Relaxed structures: amorphous Si34Zr34Ti32 oxide

A learned potential made each cell by melting and quenching, and DFT then relaxed it at 0 K.

A cell of the glass, with its volume free (O66Si11Ti11Zr11), relaxed in r2SCAN+rVV10:
99
Lattice="10.8996 0 0 0 10.8996 0 0 0 10.8996" pbc="T T T"
Si 4.945 4.259 0.067
O 6.546 4.489 0.216
O 1.341 10.213 0.326
Ti 9.155 6.363 0.637
O 3.708 1.129 0.897
O 8.98 2.24 0.891
O 6.455 8.791 0.913
Ti 7.717 0.941 1.077
Si 4.808 9.062 1.097
O 10.779 6.819 1.152
Si 1.451 6.983 1.23
O 4.079 3.86 1.388
O 10.225 9.38 1.821
Si 0.873 9.79 1.789
O 6.304 1.716 1.868
O 8.851 4.845 1.917
O 4.522 7.623 1.854
O 1.767 8.36 2.116
O 0.702 3.278 2.178
O 2.089 5.906 2.259
O 8.208 7.286 2.264
O 4.723 10.122 2.32
Ti 4.61 1.121 2.416
Ti 9.833 3.33 2.432
O 8.131 10.804 2.499
Ti 6.31 7.484 2.711
Zr 2.654 3.791 2.762
O 1.26 0.003 2.869
O 6.526 5.716 3.141
Zr 9.106 8.979 3.417
O 3.46 2.085 3.469
O 8.835 2.263 3.576
Zr 3.12 7.222 3.613
Ti 8.491 5.761 3.719
O 6.901 8.819 3.807
O 3.8 5.118 3.909
O 10.034 4.607 3.994
Ti 7.677 0.99 4.148
O 5.692 0.588 4.269
O 5.026 7.378 4.344
O 3.23 9.276 4.37
O 9.316 7.158 4.485
O 0.027 9.029 4.452
Ti 5.505 5.092 4.712
Zr 1.567 10.379 4.776
O 5.823 3.352 4.992
O 1.296 3.699 5.033
Zr 5.214 9.458 4.981
O 8.603 10.417 5.009
O 7.599 5.174 5.275
O 2.251 6.92 5.406
Si 10.695 4.328 5.485
O 1.367 1.181 5.757
O 7.38 1.593 5.804
Ti 5.12 1.719 5.916
Si 1.943 2.621 6.13
O 3.547 2.618 6.176
O 9.659 3.328 6.223
Zr 10.816 7.689 6.21
O 10.84 5.692 6.291
O 4.94 5.54 6.398
O 4.503 0.029 6.461
Zr 7.676 3.515 6.473
O 1.226 9.432 6.539
Si 8.205 9.867 6.548
O 6.607 9.569 6.551
Ti 3.58 6.673 6.694
O 4.359 8.311 6.799
O 9.126 8.589 6.802
O 1.34 3.228 7.512
O 5.889 2.308 7.556
O 8.514 0.114 7.667
O 0.572 7.841 8.204
Si 1.193 9.321 8.159
Zr 4.865 9.675 8.213
O 7.662 4.11 8.336
O 2.868 6.299 8.27
O 2.704 9.758 8.628
O 0.194 10.453 8.799
O 4.719 0.625 9.14
Si 5.649 1.956 9.128
Ti 0.81 3.225 9.215
O 6.5 9.059 9.185
Zr 9.489 0.522 9.254
O 9.918 2.49 9.278
O 1.688 1.86 9.818
Si 2.721 5.864 9.81
O 7.086 1.743 9.931
O 4.766 3.083 9.851
O 1.671 4.648 10.003
Zr 8.154 3.692 10.153
Zr 2.793 0.254 10.291
O 9.526 5.115 10.319
O 4.222 5.573 10.346
O 8.42 7.68 10.471
Si 7.439 8.934 10.469
O 4.151 9.429 10.613
O 2.16 7.103 10.706
O 8.265 10.375 10.659

A cell of the glass, with its volume free (O64Si11Ti10Zr11), relaxed in r2SCAN+rVV10:
96
Lattice="10.7022 0 0 0 10.7022 0 0 0 10.7022" pbc="T T T"
O 9.342 2.493 0.02
O 1.568 2.906 0.147
Zr 5.836 8.919 0.21
O 10.13 4.981 0.271
O 6.971 4.333 0.433
Ti 8.668 0.549 0.494
Ti 2.922 6.933 0.53
O 1.526 10.209 0.485
O 4.527 6.147 0.592
O 6.997 10.491 0.581
O 0.259 7.462 0.721
O 6.913 7.501 0.981
O 4.374 1.248 1.123
O 9.538 9.989 1.3
Zr 8.614 3.775 1.465
Zr 2.836 3.609 1.587
O 2.047 5.442 1.707
O 2.47 8.08 2.051
Zr 0.434 9.192 2.117
O 4.876 9.581 2.14
O 8.613 1.712 2.154
O 8.634 5.906 2.181
Zr 0.038 6.022 2.19
Si 5.01 0.495 2.433
O 4.668 3.854 2.385
Si 7.355 6.888 2.41
O 10.318 4.052 2.808
O 6.146 5.992 3.013
O 6.284 1.131 3.098
O 1.964 2.607 3.076
O 7.263 3.597 3.155
Si 5.839 4.433 3.312
O 10.543 7.632 3.335
Ti 3.315 9.062 3.267
O 7.691 8.096 3.429
O 1.773 10.004 3.525
O 3.924 0.503 3.683
Ti 7.871 1.738 3.821
O 10.073 10.098 3.849
Ti 0.654 3.229 4.134
O 9.785 2.037 4.554
O 3.612 7.985 4.655
Zr 9.013 8.603 4.765
O 5.342 4.341 4.866
O 7.814 0.159 4.978
O 1.286 4.673 4.97
Zr 0.664 0.129 5.198
Si 4.111 0.496 5.318
O 7.545 2.761 5.598
O 9.314 6.813 5.551
O 5.317 10.152 5.594
O 2.662 0.039 5.902
O 1.073 2.108 5.894
O 4.251 1.888 6.094
Si 3.747 7.405 6.184
O 0.401 9.02 6.152
Si 6.847 10.296 6.161
Ti 6.353 3.941 6.272
O 3.071 5.954 6.349
O 7.588 8.862 6.443
Zr 9.455 2.507 6.605
O 9.972 4.469 6.578
O 7.466 5.381 6.632
O 5.274 7.353 6.618
Ti 1.584 5.017 6.792
Si 9.076 5.81 6.754
O 9.897 0.46 6.884
O 2.849 8.391 7.152
O 0.753 6.71 7.322
Si 1.237 8.263 7.318
Zr 2.636 1.805 7.371
O 6.685 0.542 7.46
O 2.557 3.692 7.585
O 5.698 3.132 7.783
Zr 6.806 7.286 7.836
O 8.175 2.538 8.179
O 8.972 6.591 8.221
O 1.386 0.205 8.293
Si 6.697 1.933 8.289
Si 10.495 0.606 8.415
O 0.055 2.244 8.41
O 0.517 4.734 8.723
O 5.952 5.805 8.931
O 0.943 8.587 8.916
O 6.381 8.712 9.058
O 3.564 0.938 9.298
O 9.492 0.09 9.522
Zr 0.122 6.545 9.504
Ti 2.332 9.872 9.741
O 6.103 1.648 9.781
O 2.165 6.376 9.781
Ti 0.125 3.419 9.975
Si 4.564 1.791 10.28
Ti 5.486 4.884 10.347
O 4.206 3.382 10.41
O 3.677 8.709 10.376

A cell of the glass, with its volume free (O66Si11Ti11Zr11), relaxed in r2SCAN+rVV10:
99
Lattice="10.7313 0 0 0 10.7313 0 0 0 10.7313" pbc="T T T"
O 0.953 1.613 0.105
O 0.114 5.18 0.221
Ti 9.952 6.791 0.299
O 3.75 5.461 0.532
O 8.008 0.961 0.624
Ti 6.428 1.774 0.582
Ti 1.837 8.854 0.647
Si 7.431 4.635 0.679
O 3.434 8.126 0.676
O 7.632 8.824 0.866
O 10.581 9.668 1.026
O 2.612 0.157 1.056
O 8.632 3.97 1.542
O 6.356 5.219 1.717
O 0.108 2.967 1.876
O 2.758 3.455 1.938
Si 3.041 5.052 1.922
O 9.922 7.06 2.01
O 5.488 2.043 2.159
Zr 1.709 1.739 2.284
O 1.803 5.984 2.266
O 1.409 8.568 2.404
Si 7.58 8.942 2.496
Si 10.624 9.375 2.77
O 8.953 9.672 2.941
O 6.343 9.866 3.037
Ti 9.513 3.626 3.083
O 7.216 7.494 3.136
O 0.435 0.179 3.217
O 4.075 5.457 3.226
Ti 0.613 6.813 3.432
Zr 6.367 5.83 3.578
Si 4.881 2.039 3.666
O 8.91 1.98 3.687
O 3.289 1.542 3.786
O 10.588 5.025 3.816
O 8.003 4.624 4.1
O 10.639 8.362 4.132
O 0.636 2.414 4.334
O 5.068 3.531 4.376
O 5.784 1.117 4.62
Ti 10.146 1.093 4.612
Si 6.07 10.268 4.583
Si 3.87 4.612 4.651
O 2.513 3.851 4.936
O 1.584 6.439 5.104
O 4.768 9.514 5.224
Ti 2.186 1.73 5.606
O 6.861 6.029 5.595
O 7.295 9.919 5.559
Zr 0.679 4.536 5.688
Si 8.264 5.025 5.743
O 4.231 5.698 5.776
O 9.487 3.776 5.938
O 1.094 0.26 5.971
O 9.451 6.183 6.065
O 9.355 1.155 6.33
O 3.559 1.799 6.657
Zr 2.641 6.982 6.777
Si 4.422 9.208 6.775
O 1.231 2.814 6.88
O 9.645 9.045 6.939
O 2.8 9.134 6.92
O 4.766 7.65 7.132
O 7.523 4.376 7.166
Zr 8.171 10.476 7.229
O 1.76 5.206 7.402
Zr 5.808 5.723 7.398
Ti 9.527 7.252 7.564
O 0.837 7.723 7.626
Zr 0.771 9.769 7.609
Zr 8.772 2.766 7.681
O 5.142 10.243 7.798
O 4.586 4.261 7.944
O 7.656 7.173 7.89
O 7.412 1.462 7.995
Zr 2.952 3.181 8.104
O 10.196 5.866 8.651
O 9.935 0.019 8.773
O 2.953 6.695 8.913
O 7.344 9.788 9.116
Ti 1.164 5.79 9.267
Si 5.713 10.095 9.317
O 3.115 1.629 9.377
O 9.615 3.027 9.469
O 5.756 6.2 9.469
O 1.75 10.039 9.539
O 1.625 3.947 9.598
O 9.281 8.135 9.731
Zr 7.213 7.633 9.812
O 5.319 8.621 9.873
Ti 4.147 6.901 10.229
O 5.464 0.611 10.275
Si 2.198 0.701 10.282
O 6.766 3.427 10.548
O 0.983 7.41 10.467
Zr 9.114 10.21 10.522
Ti 0.136 3.349 10.684
O 8.136 5.93 10.671

A cell of the glass, with its volume free (O64Si11Ti10Zr11), relaxed in r2SCAN+rVV10:
96
Lattice="10.838 0 0 0 10.838 0 0 0 10.838" pbc="T T T"
O 6.85 6.162 0.126
O 2.296 4.452 0.27
O 4.247 8.667 0.334
O 1.206 0.589 0.547
Ti 0.127 8.156 0.46
O 7.91 0.001 0.646
O 10.271 5.252 0.675
O 4.112 0.462 0.756
Ti 8.427 5.826 0.846
O 4.257 5.877 0.796
Ti 3.912 3.748 0.944
O 0.169 2.917 1.109
O 10.053 9.509 1.187
O 8.223 3.953 1.338
Si 4.204 9.861 1.433
Si 1.261 1.749 1.641
Zr 2.179 6.094 1.596
O 2.758 2.479 1.768
O 0.947 7.618 1.938
Si 8.843 10.306 1.894
O 5.495 3.82 2.044
Ti 10.161 4.139 2.262
O 5.513 9.783 2.343
O 2.919 9.681 2.43
O 8.928 6.044 2.632
O 9.494 0.738 2.676
Ti 7.116 3.373 2.709
O 3.296 4.666 2.826
O 0.841 4.866 2.89
O 3.377 7.144 3.003
O 8.129 9.392 3.022
O 1.006 1.795 3.267
O 6.46 7.099 3.331
O 7.232 1.722 3.42
Zr 5.025 5.666 3.375
O 9.249 3.186 3.644
Si 3.008 8.606 3.633
Si 8.821 1.589 3.883
Zr 2.18 3.324 3.88
Zr 6.364 9.108 3.943
O 6.855 4.655 4.026
Zr 8.077 6.218 4.464
O 1.732 8.733 4.637
O 4.231 8.874 4.687
O 3.724 2.532 4.877
O 8.999 0.983 5.35
O 4.721 5.946 5.312
O 6.375 10.502 5.339
O 10.032 6.292 5.355
O 1.646 4.309 5.598
O 7.219 7.705 5.75
O 2.864 0.232 5.843
Zr 0.454 7.775 5.92
O 9.87 9.066 6.088
Si 3.602 1.632 6.214
Ti 3.09 9.367 6.338
O 7.866 5.408 6.526
O 2.601 7.303 6.61
O 9.88 3.271 6.764
Si 5.778 10.668 6.82
O 5.032 1.285 6.917
Zr 9.068 10.606 6.932
Ti 4.123 6.329 6.99
Si 2.201 3.971 7.079
Si 7.21 6.798 7.115
O 2.552 2.394 7.218
O 4.662 9.525 7.228
Zr 9.886 5.165 7.268
O 3.601 4.71 7.467
O 1.705 9.322 7.653
O 7.116 10.406 7.701
O 10.655 0.658 7.785
O 0.286 6.922 7.781
O 5.814 6.697 7.918
O 1.103 4.523 8.135
O 8.369 7.179 8.205
Ti 9.837 2.39 8.359
Ti 1.77 7.638 8.788
O 8.394 1.421 8.887
O 3.542 7.106 8.952
O 9.536 4.265 9.081
O 9.064 9.61 9.089
O 3.122 0.637 9.186
Zr 1.217 0.239 9.347
O 0.497 2.295 9.476
Si 8.356 8.203 9.493
O 5.779 0.619 9.637
Ti 7.464 0.003 9.713
O 6.846 8.644 9.901
O 1.146 9.072 10.017
Si 4.337 1.116 10.142
Zr 0.556 4.243 10.148
O 1.226 6.642 10.342
Zr 5.171 7.203 10.26
O 4.384 2.736 10.371
O 9.211 7.403 10.648

A cell of the glass, with its volume free (O66Si11Ti11Zr11), relaxed in r2SCAN+rVV10:
99
Lattice="10.8446 0 0 0 10.8446 0 0 0 10.8446" pbc="T T T"
O 6.947 6.343 0.048
Zr 3.528 2.24 0.214
O 10.038 0.219 0.307
Si 6.867 2.218 0.298
O 6.299 3.749 0.392
O 0.99 5.867 0.508
O 1.21 9.19 0.731
Si 10.437 9.555 0.744
O 2.255 3.565 0.995
O 9.848 2.792 1.056
Si 6.657 5.155 1.124
O 3.365 7.407 1.122
O 7.196 9.833 1.186
O 4.335 9.865 1.256
Ti 5.729 0.009 1.501
Si 1.593 4.851 1.714
O 7.242 1.638 1.766
O 8.009 4.887 2.007
O 3.948 1.4 2.124
Zr 2.566 10.485 2.117
O 10.006 9.132 2.25
O 0.913 0.717 2.271
O 5.608 5.499 2.306
Ti 9.508 3.86 2.442
O 0.278 4.575 2.634
O 2.625 5.524 2.734
Zr 4.047 6.892 2.895
O 5.733 8.166 3.218
O 6.017 0.108 3.41
O 9.255 0.537 3.447
O 2.818 8.847 3.403
Si 9.502 9.764 3.623
Ti 7.52 1.442 3.668
O 6.06 2.793 3.781
O 8.652 2.968 3.785
Zr 7.014 4.632 4.122
O 2.567 0.541 4.183
Zr 0.575 0.991 4.197
Zr 4.248 1.851 4.225
O 8.219 8.987 4.151
O 8.926 5.475 4.391
Ti 6.387 9.235 4.382
O 3.212 3.489 4.619
O 10.766 9.812 4.657
O 0.657 2.879 4.858
O 5.888 5.916 5.041
O 3.74 7.297 5.03
Si 3.215 8.847 4.998
O 4.584 9.747 5.258
O 7.455 0.578 5.365
Si 1.858 3.845 5.42
O 1.208 5.331 5.516
O 7.06 3.685 5.948
Zr 10.126 5.765 5.864
O 4.7 1.316 6.089
O 6.698 8.237 6.079
O 2.087 9.152 6.091
O 0.301 0.777 6.406
Ti 5.016 6.676 6.433
O 10.119 7.739 6.454
Zr 0.3 9.593 6.807
Si 7.883 0.356 6.909
O 9.885 3.963 6.929
O 3.866 5.393 6.877
O 1.983 3.302 7.008
Ti 8.251 8.064 6.991
Ti 4.8 10.657 7.027
O 8.338 6.032 7.137
O 8.924 9.931 7.059
Ti 8.084 3.499 7.289
O 8.658 1.703 7.431
O 4.437 8.44 7.406
Zr 0.189 2.402 7.539
O 6.514 10.828 7.701
O 3.545 0.231 8.265
O 5.846 6.473 8.272
Zr 2.923 4.722 8.483
O 1.025 10.244 8.601
O 7.972 7.931 8.749
O 7.295 4.157 8.769
O 0.913 4.721 8.943
Ti 7.69 5.908 8.899
Ti 4.659 7.785 9.05
Si 2.468 10.438 9.292
O 10.671 2.099 9.437
O 3.828 3.305 9.441
O 0.731 7.311 9.398
O 3.318 6.428 9.551
O 3.059 8.964 9.689
O 9.404 5.685 9.8
Si 0.163 5.856 9.836
O 5.791 8.814 9.923
O 8.144 1.898 10.205
O 2.481 0.583 10.623
Si 9.716 1.709 10.68
Ti 2.129 7.652 10.659
O 9.521 8.608 10.679
O 5.533 1.332 10.806
Zr 7.543 8.387 10.779
